Relaxed point defects in Sn3S5W (Pc)

Each is one defect in a periodic cell, named by the atoms that it adds and removes. Nearby atoms may have rearranged, and its site needn't be the most stable one. Unless it was free, the lattice is the bulk crystal's, which may come from another functional.

S in place of one W atom (S61Sn36W11, charge -1, atomic moments summing to 0.8 μB), relaxed in r2SCAN+rVV10:
108
Lattice="5.7874 0 6.143 11.2514 0 -6.055 0 23.5566 0" pbc="T T T"
Sn 10.769 22.097 -5.464
S 10.298 10.213 -5.152
S 10.3 13.328 -5.154
Sn 11.657 4.256 -4.58
Sn 8.929 7.178 -4.645
Sn 11.667 16.368 -4.621
Sn 8.831 19.313 -4.598
S 8.986 4.562 -4.244
S 11.802 6.826 -4.225
S 9.002 16.745 -4.236
S 11.837 18.973 -4.217
S 7.538 10.215 -3.601
S 13.411 10.185 -3.585
S 7.539 13.344 -3.603
S 13.425 13.367 -3.581
S 11.803 11.789 -2.965
S 7.8 1.121 -2.804
S 13.48 1.12 -2.773
S 10.641 22.433 -2.791
Sn 5.144 1.461 -2.434
Sn 10.823 1.46 -2.405
Sn 7.984 22.096 -2.421
Sn 13.665 22.095 -2.392
S 4.755 10.221 -2.066
S 10.392 10.228 -2.092
W 8.519 11.78 -2.079
S 4.757 13.332 -2.065
S 10.389 13.349 -2.088
W 14.323 11.773 -2.037
Sn 3.206 4.239 -1.567
Sn 8.884 4.243 -1.565
Sn 6.088 7.122 -1.583
Sn 3.245 16.437 -1.586
Sn 8.936 16.434 -1.552
Sn 14.564 4.251 -1.501
Sn 11.756 7.127 -1.537
Sn 14.609 16.411 -1.528
Sn 6.036 19.299 -1.547
Sn 11.717 19.294 -1.539
S 6.228 4.542 -1.191
S 11.907 4.546 -1.153
S 3.392 6.807 -1.212
S 9.068 6.805 -1.174
S 14.755 6.822 -1.167
S 6.178 16.731 -1.187
S 11.851 16.732 -1.153
S 3.35 19.011 -1.198
S 9.032 19.011 -1.174
S 14.71 18.998 -1.14
S 1.926 10.24 -0.51
S 7.647 10.208 -0.525
S 13.267 10.215 -0.523
W 5.795 11.774 -0.548
W 11.369 11.785 -0.506
S 1.923 13.305 -0.509
S 7.641 13.344 -0.522
S 13.273 13.341 -0.524
S 5.016 1.12 0.241
S 2.174 22.436 0.224
S 10.696 1.119 0.268
S 16.374 1.123 0.299
S 7.852 22.433 0.251
S 13.534 22.434 0.282
Sn 2.362 1.462 0.609
Sn 8.042 1.459 0.631
Sn 5.195 22.092 0.625
Sn 13.717 1.461 0.666
Sn 10.88 22.092 0.651
S 4.897 10.185 0.965
S 10.479 10.207 1.015
W 3.082 11.773 0.955
W 8.628 11.776 1.008
W 14.26 11.777 1.008
S 10.473 13.35 1.022
S 4.893 13.357 0.968
Sn 6.094 4.25 1.503
Sn 11.786 4.268 1.535
Sn 3.324 7.113 1.469
Sn 9.003 7.102 1.51
Sn 6.129 16.445 1.499
Sn 11.808 16.441 1.524
Sn 3.233 19.298 1.491
Sn 8.928 19.323 1.516
S 3.44 16.735 1.841
S 3.411 4.538 1.862
S 9.092 4.528 1.893
S 6.227 6.815 1.865
S 11.905 6.833 1.886
S 9.116 16.758 1.871
S 6.271 19.027 1.873
S 11.957 19.018 1.91
S 7.701 10.208 2.549
W 5.841 11.772 2.494
W 11.471 11.778 2.532
S 7.7 13.342 2.551
S 7.908 1.122 3.307
S 5.069 22.434 3.3
S 10.749 22.434 3.325
Sn 5.252 1.462 3.681
Sn 8.092 22.099 3.695
S 4.903 10.207 4.024
S 4.907 13.34 4.023
W 8.667 11.774 4.079
Sn 6.196 7.129 4.545
Sn 6.135 19.3 4.564
S 6.334 4.546 4.931
S 6.273 16.727 4.905
W 5.81 11.772 5.569

W in place of one S atom (S59Sn36W13, charge +2, atomic moments summing to 1.7 μB), relaxed in r2SCAN+rVV10:
108
Lattice="5.7874 0 6.143 11.2514 0 -6.055 0 23.5566 0" pbc="T T T"
Sn 10.623 22.013 -5.472
S 10.402 10.231 -5.098
S 10.398 13.35 -5.094
Sn 8.748 19.349 -4.654
Sn 11.66 16.51 -4.641
Sn 11.895 4.239 -4.464
Sn 9.056 6.973 -4.549
S 8.939 16.817 -4.304
S 11.794 19.107 -4.26
S 11.945 6.758 -4.164
S 9.228 4.422 -4.144
S 7.588 10.227 -3.568
W 11.398 11.789 -3.568
S 7.584 13.354 -3.567
S 13.27 10.223 -3.541
S 13.267 13.353 -3.541
S 10.579 22.552 -2.874
S 13.487 1.306 -2.715
S 7.752 1.214 -2.604
Sn 10.829 1.56 -2.502
Sn 5.112 1.714 -2.489
Sn 7.921 22.129 -2.379
Sn 13.607 22.161 -2.416
S 4.767 10.226 -2.068
S 4.772 13.348 -2.069
S 10.452 10.232 -2.039
W 8.58 11.792 -2.045
W 14.261 11.791 -2.016
S 10.455 13.353 -2.039
Sn 3.192 16.515 -1.653
Sn 8.867 16.515 -1.61
Sn 14.542 16.5 -1.581
Sn 5.981 19.372 -1.592
Sn 11.666 19.376 -1.575
Sn 6.125 7.098 -1.452
Sn 11.888 7.142 -1.502
Sn 14.574 4.056 -1.428
Sn 9.07 4.299 -1.401
S 3.309 19.113 -1.256
S 6.36 4.478 -1.225
S 9.176 6.85 -1.172
S 6.133 16.823 -1.246
S 11.812 16.826 -1.21
S 8.989 19.113 -1.233
S 14.66 19.096 -1.213
S 11.977 4.552 -1.064
S 14.873 6.633 -1.103
Sn 3.313 4.172 -1.037
S 3.488 6.702 -0.805
S 1.957 10.228 -0.543
S 7.64 10.229 -0.512
S 13.325 10.232 -0.481
W 5.764 11.784 -0.54
W 11.449 11.79 -0.512
S 1.96 13.354 -0.542
S 7.635 13.351 -0.51
S 13.318 13.354 -0.482
S 10.712 1.203 0.12
S 16.36 1.166 0.083
Sn 1.921 1.29 0.053
Sn 8.054 1.567 0.133
S 4.838 1.309 0.323
S 2.114 22.395 0.262
S 7.801 22.549 0.297
S 13.524 22.582 0.271
Sn 13.632 1.648 0.616
Sn 5.121 22.164 0.578
Sn 10.87 22.158 0.654
S 4.822 10.218 0.991
S 10.507 10.226 1.016
W 2.953 11.787 0.981
W 8.632 11.789 1.013
W 14.315 11.793 1.043
S 4.822 13.345 0.987
S 10.503 13.346 1.02
Sn 6.197 4.065 1.36
Sn 6.091 16.502 1.434
Sn 9.083 6.99 1.525
Sn 11.763 16.507 1.468
Sn 3.216 19.334 1.452
Sn 8.88 19.365 1.451
Sn 11.759 4.276 1.614
W 3.417 2.873 1.731
S 9.181 4.457 1.669
Sn 3.507 6.033 1.743
S 3.371 16.794 1.779
S 9.05 16.821 1.803
S 6.212 19.1 1.819
S 6.235 6.572 1.932
S 11.892 19.107 1.859
S 11.956 6.799 1.997
S 7.687 10.228 2.544
W 5.819 11.789 2.514
W 11.502 11.786 2.545
S 7.692 13.354 2.544
S 5.006 22.495 3.2
S 10.678 22.646 3.304
Sn 5.204 1.424 3.521
S 7.781 1.224 3.62
Sn 8.11 22.051 3.667
S 4.88 10.23 4.046
S 4.88 13.354 4.043
W 8.683 11.789 4.068
Sn 6.084 19.343 4.513
Sn 6.253 6.99 4.617
S 6.242 16.806 4.873
S 6.39 4.393 5.162
W 5.877 11.793 5.57

W in place of one S atom (S59Sn36W13, charge +4, atomic moments summing to 1.7 μB), loosely relaxed in r2SCAN+rVV10:
108
Lattice="5.7874 0 6.143 11.2514 0 -6.055 0 23.5566 0" pbc="T T T"
Sn 10.742 21.878 -5.436
S 10.406 10.245 -5.101
S 10.404 13.36 -5.094
Sn 11.661 16.503 -4.689
Sn 8.748 19.307 -4.689
Sn 9.045 7.178 -4.465
Sn 11.714 4.228 -4.449
S 8.919 4.55 -4.372
S 8.949 16.797 -4.348
S 11.809 19.14 -4.29
S 11.76 6.786 -4.099
S 7.585 10.247 -3.568
W 11.406 11.799 -3.57
S 7.588 13.368 -3.569
S 13.279 10.235 -3.544
S 13.272 13.366 -3.54
S 13.591 1.369 -2.864
S 10.649 22.54 -2.873
S 7.773 1.187 -2.794
Sn 5.061 1.592 -2.559
Sn 10.818 1.548 -2.545
Sn 7.968 22.046 -2.525
Sn 13.702 22.15 -2.536
S 4.769 10.244 -2.069
S 4.776 13.365 -2.072
S 10.457 10.244 -2.042
W 8.584 11.805 -2.047
W 14.267 11.804 -2.018
S 10.461 13.362 -2.042
Sn 3.199 16.506 -1.683
Sn 8.876 16.487 -1.644
Sn 14.541 16.482 -1.617
Sn 6.01 19.341 -1.635
Sn 11.674 19.352 -1.583
Sn 11.828 7.218 -1.428
Sn 6.039 7.188 -1.349
S 6.136 16.813 -1.279
S 11.814 16.812 -1.25
S 3.327 19.14 -1.281
S 8.997 19.101 -1.266
Sn 9.012 4.323 -1.165
S 6.34 4.545 -1.162
S 14.664 19.098 -1.247
S 9.142 6.886 -1.09
Sn 3.304 4.186 -1.011
Sn 14.662 4.333 -0.963
S 12.006 4.603 -0.955
S 14.89 6.907 -0.99
S 3.433 6.712 -0.541
S 1.965 10.249 -0.544
S 7.642 10.247 -0.513
S 13.329 10.248 -0.483
W 5.769 11.803 -0.542
W 11.453 11.801 -0.513
S 1.965 13.371 -0.542
S 7.641 13.366 -0.514
S 13.322 13.365 -0.484
Sn 7.989 1.396 0.029
S 10.711 1.16 0.103
S 16.421 1.214 0.081
Sn 1.968 1.263 0.052
S 4.971 1.21 0.24
S 7.866 22.442 0.168
S 13.553 22.479 0.216
S 2.181 22.373 0.309
Sn 13.526 1.411 0.53
Sn 5.22 21.975 0.608
Sn 10.874 22.055 0.592
S 4.828 10.238 0.989
S 10.505 10.238 1.016
W 2.96 11.804 0.98
W 8.635 11.806 1.011
W 14.318 11.807 1.042
S 4.828 13.364 0.985
S 10.507 13.359 1.015
Sn 6.224 4.274 1.386
Sn 6.09 16.499 1.397
Sn 11.768 16.479 1.428
Sn 3.21 19.323 1.424
Sn 8.894 19.331 1.416
S 8.754 4.379 1.64
Sn 8.998 7.03 1.572
W 3.742 2.677 1.66
Sn 11.948 4.293 1.677
S 3.375 16.809 1.734
S 9.058 16.81 1.775
S 6.228 19.127 1.798
S 11.91 19.099 1.821
Sn 3.384 5.927 1.882
S 5.956 6.685 2
S 11.658 6.782 2.092
S 7.69 10.247 2.542
W 5.825 11.808 2.511
W 11.503 11.802 2.543
S 7.696 13.373 2.541
S 5.097 22.459 3.212
S 10.739 22.566 3.265
S 7.879 1.168 3.637
Sn 5.334 1.375 3.575
Sn 8.194 21.896 3.739
S 4.889 10.247 4.042
S 4.885 13.369 4.042
W 8.687 11.808 4.065
Sn 6.074 19.315 4.493
Sn 6.271 7.115 4.708
S 6.245 16.795 4.83
S 6.394 4.48 5.16
W 5.884 11.808 5.568

W in place of one S atom (S59Sn36W13, charge +6), loosely relaxed in r2SCAN+rVV10:
108
Lattice="5.7874 0 6.143 11.2514 0 -6.055 0 23.5566 0" pbc="T T T"
Sn 10.715 21.774 -5.458
S 10.427 10.249 -5.104
S 10.423 13.364 -5.102
Sn 11.514 16.473 -4.786
Sn 12.387 4.469 -4.612
S 8.818 16.762 -4.46
S 11.674 19.134 -4.368
Sn 9.377 7.16 -4.243
S 9.806 4.403 -4.116
S 12.251 6.85 -3.935
S 7.618 10.243 -3.579
W 11.419 11.808 -3.576
S 7.613 13.368 -3.574
S 13.296 10.26 -3.547
S 13.288 13.379 -3.544
S 13.446 1.615 -2.95
S 10.577 22.443 -2.869
S 7.692 1.131 -2.73
Sn 10.507 1.386 -2.51
Sn 7.886 22.004 -2.495
Sn 13.63 21.54 -2.21
S 4.803 10.242 -2.08
W 8.613 11.803 -2.054
S 4.804 13.367 -2.083
S 10.484 10.241 -2.047
W 14.29 11.815 -2.023
S 10.479 13.367 -2.047
Sn 8.735 16.402 -1.75
Sn 14.405 16.45 -1.734
Sn 5.86 19.272 -1.715
Sn 11.456 19.262 -1.628
S 6.021 16.746 -1.357
S 8.87 19.04 -1.367
S 3.197 19.052 -1.4
Sn 9.445 4.283 -1.282
Sn 6.413 7.213 -1.344
S 11.703 16.761 -1.336
S 14.591 19.129 -1.278
S 6.254 4.561 -1.052
Sn 12.083 7.148 -1.058
Sn 3.654 4.483 -0.943
S 12.008 4.532 -0.776
S 9.21 6.763 -0.815
S 3.54 6.986 -0.805
Sn 15.049 4.306 -0.715
S 14.936 6.886 -0.743
W 5.802 11.807 -0.559
S 1.986 13.377 -0.554
S 7.674 10.249 -0.521
S 1.99 10.261 -0.545
S 13.35 10.257 -0.492
W 11.476 11.806 -0.523
S 7.671 13.365 -0.52
S 13.345 13.372 -0.488
Sn 1.702 1.258 -0.217
S 16.234 1.196 -0.079
Sn 7.717 1.498 0.122
S 2.048 22.382 0.108
S 4.799 1.232 0.154
S 7.694 22.507 0.204
S 10.561 1.149 0.274
S 13.39 22.431 0.341
Sn 13.308 1.413 0.592
Sn 5.151 21.725 0.612
Sn 10.719 21.998 0.605
S 10.539 10.24 1.007
S 4.852 10.264 0.977
W 2.979 11.824 0.974
W 8.664 11.802 1.005
W 14.341 11.809 1.034
S 4.859 13.365 0.977
S 10.531 13.356 1.01
Sn 5.964 16.465 1.309
Sn 3.053 19.278 1.27
Sn 8.78 19.283 1.338
W 3.39 2.58 1.433
Sn 11.643 16.443 1.362
Sn 14.399 19.286 1.479
Sn 6.133 4.182 1.581
S 3.241 16.788 1.64
Sn 3.674 7.631 1.74
S 8.921 16.761 1.656
S 6.109 19.129 1.711
S 11.771 19.074 1.754
Sn 9.215 7.091 1.882
Sn 11.898 4.28 1.967
S 6.322 6.694 2.053
S 12.22 6.794 2.114
S 7.721 10.245 2.54
W 5.853 11.809 2.511
W 11.532 11.8 2.535
S 7.723 13.369 2.536
S 9.314 4.515 2.555
S 4.937 22.372 3.194
S 10.625 22.407 3.254
S 7.733 1.151 3.416
Sn 5.082 1.287 3.415
Sn 10.657 1.375 3.372
Sn 7.969 21.877 3.602
S 4.907 10.253 4.041
S 4.91 13.375 4.036
W 8.719 11.808 4.061
Sn 8.843 16.421 4.343
Sn 6.006 19.303 4.414
Sn 6.393 7.248 4.718
S 6.113 16.79 4.737
S 6.526 4.632 5.063
W 5.905 11.812 5.563

W in place of one S atom (S59Sn36W13, charge -2), loosely relaxed in r2SCAN+rVV10:
108
Lattice="5.7874 0 6.143 11.2514 0 -6.055 0 23.5566 0" pbc="T T T"
S 10.59 1.104 -5.47
Sn 10.631 22.095 -5.296
S 10.4 10.173 -5.122
S 10.399 13.299 -5.119
Sn 11.933 4.378 -4.595
Sn 11.679 16.512 -4.594
Sn 8.765 19.393 -4.57
Sn 9.06 6.954 -4.547
S 9.38 4.378 -4.255
S 11.928 6.881 -4.204
S 8.965 16.811 -4.223
S 11.813 19.069 -4.191
S 7.592 10.17 -3.594
S 13.274 10.167 -3.563
W 11.4 11.735 -3.594
S 7.586 13.302 -3.59
S 13.268 13.301 -3.564
S 13.526 1.343 -2.822
S 7.828 1.221 -2.701
S 10.619 22.421 -2.627
Sn 10.682 1.516 -2.494
Sn 13.673 22.272 -2.471
Sn 4.94 1.726 -2.444
Sn 7.898 22.263 -2.282
S 4.771 10.171 -2.092
S 10.455 10.178 -2.063
W 8.58 11.737 -2.067
S 4.774 13.296 -2.092
S 10.455 13.3 -2.064
W 14.262 11.739 -2.039
Sn 14.489 4.138 -1.699
S 3.464 6.744 -1.576
Sn 6.172 7.047 -1.617
Sn 3.214 16.525 -1.583
Sn 11.79 7.093 -1.523
Sn 8.899 16.522 -1.534
Sn 14.577 16.516 -1.51
Sn 5.994 19.44 -1.518
Sn 11.698 19.427 -1.511
Sn 9.018 4.288 -1.431
S 9.15 6.82 -1.403
S 6.354 4.523 -1.278
S 11.948 4.534 -1.169
S 14.82 6.673 -1.185
S 6.158 16.824 -1.171
S 3.321 19.081 -1.199
S 9.005 19.082 -1.176
Sn 3.274 4.198 -1.141
S 11.836 16.814 -1.129
S 14.679 19.076 -1.14
S 1.959 10.167 -0.566
W 5.766 11.729 -0.562
S 1.96 13.3 -0.565
S 7.641 10.168 -0.535
S 13.323 10.173 -0.505
W 11.449 11.739 -0.534
S 7.635 13.296 -0.533
S 13.318 13.302 -0.505
Sn 1.855 1.34 0.087
S 2.087 22.404 0.165
S 13.553 22.544 0.2
S 10.756 1.232 0.287
S 4.815 1.416 0.351
S 7.779 22.61 0.382
Sn 8.096 1.761 0.642
Sn 5.109 22.336 0.648
Sn 13.667 1.667 0.669
Sn 10.894 22.262 0.674
S 4.822 10.157 0.967
S 10.508 10.165 0.992
W 2.955 11.734 0.958
W 8.635 11.734 0.99
W 14.316 11.741 1.019
S 4.825 13.294 0.965
S 10.503 13.297 0.997
Sn 5.922 4.006 1.446
Sn 11.814 4.236 1.536
Sn 6.112 16.51 1.494
Sn 11.778 16.512 1.538
Sn 3.233 19.391 1.498
Sn 8.905 19.433 1.505
W 3.184 3.205 1.556
S 9.289 4.396 1.578
Sn 3.435 6.091 1.636
Sn 9.018 6.917 1.843
S 12.082 6.778 1.873
S 3.393 16.803 1.86
S 9.07 16.833 1.883
S 6.224 19.074 1.864
S 11.903 19.075 1.93
S 6.355 6.58 1.955
S 7.694 10.167 2.521
W 5.822 11.733 2.489
W 11.504 11.733 2.519
S 7.694 13.3 2.521
S 5.065 22.5 3.265
S 10.738 22.546 3.357
S 7.971 1.248 3.525
Sn 4.92 1.698 3.641
Sn 8.088 22.2 3.563
S 4.88 10.175 4.023
W 8.686 11.735 4.045
S 4.885 13.303 4.018
Sn 6.102 19.439 4.542
Sn 6.206 7.001 4.552
S 6.264 16.827 4.939
S 6.371 4.455 5.005
W 5.878 11.738 5.547

W in place of one S atom (S59Sn36W13, charge -4), loosely relaxed in r2SCAN+rVV10:
108
Lattice="5.7874 0 6.143 11.2514 0 -6.055 0 23.5566 0" pbc="T T T"
S 10.688 1.234 -5.7
Sn 10.785 22.267 -5.455
S 10.341 10.159 -5.175
S 10.346 13.292 -5.172
Sn 11.785 16.491 -4.67
Sn 8.888 19.416 -4.646
Sn 11.659 4.385 -4.43
Sn 8.815 7.081 -4.324
S 9.096 16.81 -4.291
S 11.929 19.048 -4.308
S 9.06 4.503 -4.053
S 11.668 6.927 -3.948
W 11.353 11.724 -3.651
S 13.226 10.148 -3.617
S 7.531 10.169 -3.646
S 7.532 13.299 -3.643
S 13.218 13.293 -3.617
S 7.96 1.113 -2.807
S 10.768 22.458 -2.78
Sn 5.336 1.41 -2.712
S 13.635 1.472 -2.572
Sn 13.813 22.35 -2.511
Sn 10.916 1.583 -2.381
Sn 8.104 22.158 -2.381
S 4.719 10.157 -2.146
S 10.403 10.171 -2.113
W 8.525 11.731 -2.122
W 14.209 11.728 -2.091
S 4.718 13.293 -2.144
S 10.407 13.286 -2.119
Sn 3.325 16.505 -1.692
Sn 6.095 19.407 -1.681
Sn 9.016 16.492 -1.621
Sn 14.696 16.514 -1.584
Sn 11.792 19.438 -1.615
Sn 14.364 4.369 -1.469
Sn 8.799 4.285 -1.374
S 3.207 6.935 -1.425
Sn 5.959 7.011 -1.408
Sn 11.551 7.102 -1.28
S 6.254 16.796 -1.263
S 3.422 19.066 -1.264
S 9.11 19.051 -1.29
S 6.071 4.453 -1.211
S 8.877 6.814 -1.155
S 11.923 16.809 -1.249
S 14.794 19.075 -1.202
S 11.69 4.556 -0.94
S 14.565 6.894 -0.913
Sn 3.011 4.418 -0.787
S 1.902 10.155 -0.615
S 7.582 10.166 -0.588
S 13.271 10.159 -0.558
W 5.705 11.724 -0.614
W 11.411 11.733 -0.585
S 1.908 13.294 -0.618
S 7.581 13.288 -0.583
S 13.272 13.306 -0.561
S 5.355 0.898 -0.122
S 13.694 22.544 0.124
S 10.805 1.193 0.218
S 2.304 22.461 0.241
Sn 2.881 1.402 0.317
S 8.026 22.189 0.291
Sn 10.991 22.24 0.452
Sn 13.815 1.691 0.564
Sn 5.447 21.977 0.555
S 4.768 10.14 0.917
S 10.456 10.155 0.937
W 2.904 11.723 0.908
W 8.581 11.726 0.944
S 4.77 13.289 0.916
S 10.449 13.294 0.94
W 14.258 11.734 0.962
Sn 8.009 2.327 1.133
Sn 6.237 16.476 1.398
Sn 11.847 16.476 1.416
Sn 3.346 19.404 1.428
Sn 8.967 19.548 1.367
Sn 5.528 3.939 1.572
Sn 11.741 4.217 1.722
S 3.527 16.796 1.804
S 9.185 16.803 1.798
S 6.359 19.032 1.819
S 12.042 19.028 1.799
W 2.92 3.571 1.948
Sn 3.143 6.36 1.923
S 9.214 4.43 1.991
Sn 8.812 6.971 1.971
S 6.206 6.502 2.108
S 11.878 6.805 2.086
W 5.779 11.724 2.435
S 7.644 10.151 2.473
W 11.445 11.732 2.466
S 7.645 13.296 2.476
S 10.849 22.355 3.117
S 5.217 22.539 3.151
Sn 8.194 22.277 3.675
S 8.146 1.333 3.796
Sn 5.26 1.665 3.808
S 4.828 10.161 3.967
W 8.637 11.723 3.995
S 4.833 13.292 3.962
Sn 6.229 19.419 4.511
Sn 6.039 7.053 4.673
S 6.357 16.807 4.85
S 6.051 4.515 5.153
W 5.823 11.729 5.494

W in place of one S atom (S59Sn36W13, charge +3, atomic moments summing to 2.4 μB), loosely relaxed in r2SCAN+rVV10:
108
Lattice="5.7874 0 6.143 11.2514 0 -6.055 0 23.5566 0" pbc="T T T"
Sn 10.664 21.951 -5.457
S 10.408 10.252 -5.088
S 10.404 13.367 -5.084
Sn 11.638 16.506 -4.671
Sn 8.725 19.325 -4.681
Sn 11.805 4.24 -4.468
Sn 9.115 7.11 -4.472
S 9.125 4.494 -4.403
S 8.921 16.804 -4.339
S 11.78 19.122 -4.282
S 11.906 6.777 -4.135
S 7.592 10.247 -3.558
W 11.405 11.807 -3.558
S 7.588 13.373 -3.557
S 13.276 10.241 -3.531
S 13.273 13.372 -3.53
S 10.588 22.564 -2.876
S 7.717 1.175 -2.756
S 13.496 1.309 -2.811
Sn 5.053 1.6 -2.602
Sn 10.815 1.586 -2.515
Sn 7.936 22.064 -2.471
Sn 13.616 22.15 -2.476
S 4.772 10.242 -2.057
S 4.777 13.365 -2.059
S 10.459 10.251 -2.03
W 8.585 11.81 -2.035
W 14.267 11.81 -2.006
S 10.46 13.37 -2.03
Sn 3.174 16.501 -1.675
Sn 8.848 16.495 -1.638
Sn 14.52 16.486 -1.611
Sn 5.968 19.352 -1.62
Sn 11.648 19.358 -1.588
Sn 11.924 7.193 -1.489
Sn 6.127 7.127 -1.325
S 6.114 16.812 -1.27
S 3.293 19.116 -1.286
S 8.971 19.1 -1.258
Sn 9.093 4.347 -1.202
S 9.211 6.916 -1.184
S 11.792 16.815 -1.24
S 14.638 19.093 -1.243
S 6.398 4.499 -1.146
Sn 3.391 4.184 -1.039
Sn 14.722 4.31 -0.978
S 12.064 4.6 -0.975
S 14.945 6.877 -1.03
S 3.506 6.708 -0.572
S 1.963 10.25 -0.532
S 7.645 10.249 -0.502
S 13.33 10.253 -0.471
W 5.769 11.802 -0.53
W 11.454 11.808 -0.503
S 1.966 13.373 -0.532
S 7.64 13.369 -0.501
S 13.323 13.372 -0.472
Sn 1.891 1.258 -0.016
S 10.695 1.178 0.146
S 16.361 1.194 0.075
Sn 7.941 1.464 0.067
S 4.903 1.248 0.245
S 2.124 22.366 0.243
S 7.8 22.496 0.214
S 13.506 22.486 0.251
Sn 13.469 1.458 0.591
Sn 5.117 22.069 0.582
Sn 10.826 22.076 0.618
S 4.828 10.238 1.002
S 10.51 10.244 1.026
W 2.959 11.807 0.992
W 8.636 11.808 1.023
S 4.827 13.364 0.996
S 10.508 13.362 1.029
W 14.319 11.812 1.054
Sn 6.272 4.049 1.416
Sn 6.068 16.492 1.408
Sn 11.747 16.493 1.437
Sn 3.189 19.322 1.423
Sn 8.859 19.33 1.427
S 9.155 4.473 1.524
Sn 9.148 7.062 1.5
W 3.536 2.691 1.653
Sn 11.802 4.301 1.663
S 3.351 16.796 1.742
Sn 3.53 5.856 1.845
S 9.034 16.803 1.777
S 6.198 19.101 1.802
S 11.878 19.106 1.83
S 6.121 6.538 1.972
S 11.848 6.822 2.095
W 5.825 11.81 2.523
S 7.691 10.248 2.554
W 11.507 11.803 2.556
S 7.697 13.374 2.554
S 5.012 22.468 3.201
S 10.672 22.557 3.277
Sn 5.219 1.393 3.548
S 7.793 1.178 3.568
Sn 8.103 21.953 3.67
S 4.888 10.251 4.055
W 8.689 11.808 4.077
S 4.886 13.374 4.052
Sn 6.054 19.321 4.495
Sn 6.333 7.058 4.651
S 6.222 16.794 4.847
S 6.45 4.456 5.148
W 5.883 11.813 5.579

W in place of one S atom (S59Sn36W13, charge +1, atomic moments summing to 0.9 μB), relaxed in r2SCAN+rVV10:
108
Lattice="5.7874 0 6.143 11.2514 0 -6.055 0 23.5566 0" pbc="T T T"
Sn 10.604 22.059 -5.471
S 10.396 10.224 -5.097
S 10.394 13.343 -5.093
Sn 8.758 19.359 -4.651
Sn 9.105 6.969 -4.562
Sn 11.667 16.507 -4.633
Sn 11.909 4.241 -4.481
S 8.946 16.814 -4.295
S 11.8 19.094 -4.258
S 11.875 6.772 -4.211
S 9.225 4.42 -4.138
S 7.584 10.22 -3.568
W 11.394 11.781 -3.568
S 7.579 13.349 -3.567
S 13.266 10.214 -3.541
S 13.263 13.345 -3.539
S 10.566 22.56 -2.863
S 13.49 1.317 -2.686
S 7.747 1.225 -2.542
Sn 10.823 1.582 -2.479
Sn 5.122 1.76 -2.49
Sn 7.91 22.162 -2.352
Sn 13.595 22.197 -2.427
S 4.763 10.219 -2.067
S 4.768 13.341 -2.068
S 10.447 10.225 -2.038
W 8.575 11.786 -2.044
W 14.257 11.783 -2.015
S 10.451 13.346 -2.039
Sn 3.201 16.513 -1.646
Sn 8.874 16.518 -1.603
Sn 14.551 16.5 -1.57
Sn 5.986 19.38 -1.59
Sn 11.675 19.388 -1.578
Sn 14.551 4.019 -1.463
Sn 6.095 7.083 -1.474
Sn 11.877 7.136 -1.546
Sn 9.062 4.291 -1.401
S 3.312 19.099 -1.251
S 6.364 4.489 -1.238
S 9.205 6.845 -1.172
S 6.139 16.821 -1.24
S 11.818 16.827 -1.204
S 8.991 19.107 -1.23
S 14.665 19.087 -1.208
S 11.981 4.572 -1.114
S 14.902 6.593 -1.09
Sn 3.316 4.153 -1.038
S 3.507 6.693 -0.83
S 1.953 10.22 -0.543
S 7.636 10.222 -0.511
S 13.321 10.223 -0.479
W 5.761 11.777 -0.539
W 11.445 11.782 -0.511
S 1.955 13.347 -0.541
S 7.63 13.345 -0.51
S 13.314 13.347 -0.482
S 10.733 1.221 0.132
S 16.374 1.171 0.116
Sn 1.939 1.316 0.058
Sn 8.055 1.577 0.198
S 2.109 22.414 0.246
S 4.829 1.313 0.323
S 7.794 22.529 0.324
S 13.535 22.574 0.254
Sn 13.687 1.689 0.613
Sn 5.103 22.192 0.58
Sn 10.882 22.194 0.646
S 4.818 10.21 0.992
S 10.5 10.218 1.017
W 2.949 11.78 0.982
W 8.627 11.783 1.013
W 14.31 11.787 1.044
S 4.818 13.339 0.988
S 10.499 13.34 1.02
Sn 6.157 4.027 1.379
Sn 6.101 16.501 1.439
Sn 9.115 6.967 1.527
Sn 11.769 16.511 1.472
Sn 3.225 19.336 1.457
Sn 8.887 19.375 1.455
Sn 11.775 4.304 1.595
W 3.404 2.918 1.708
S 9.226 4.443 1.655
Sn 3.545 5.952 1.733
S 3.378 16.786 1.791
S 9.056 16.818 1.81
S 6.214 19.088 1.823
S 6.176 6.538 1.948
S 11.896 19.103 1.86
S 11.892 6.837 1.98
S 7.683 10.22 2.544
W 5.815 11.781 2.515
W 11.498 11.779 2.546
S 7.687 13.348 2.545
S 4.997 22.506 3.201
S 10.674 22.666 3.293
Sn 5.189 1.45 3.522
S 7.778 1.236 3.588
Sn 8.101 22.104 3.632
S 4.876 10.221 4.047
S 4.876 13.348 4.043
W 8.679 11.783 4.068
Sn 6.096 19.353 4.519
Sn 6.251 6.964 4.623
S 6.248 16.803 4.881
S 6.422 4.384 5.134
W 5.872 11.786 5.57
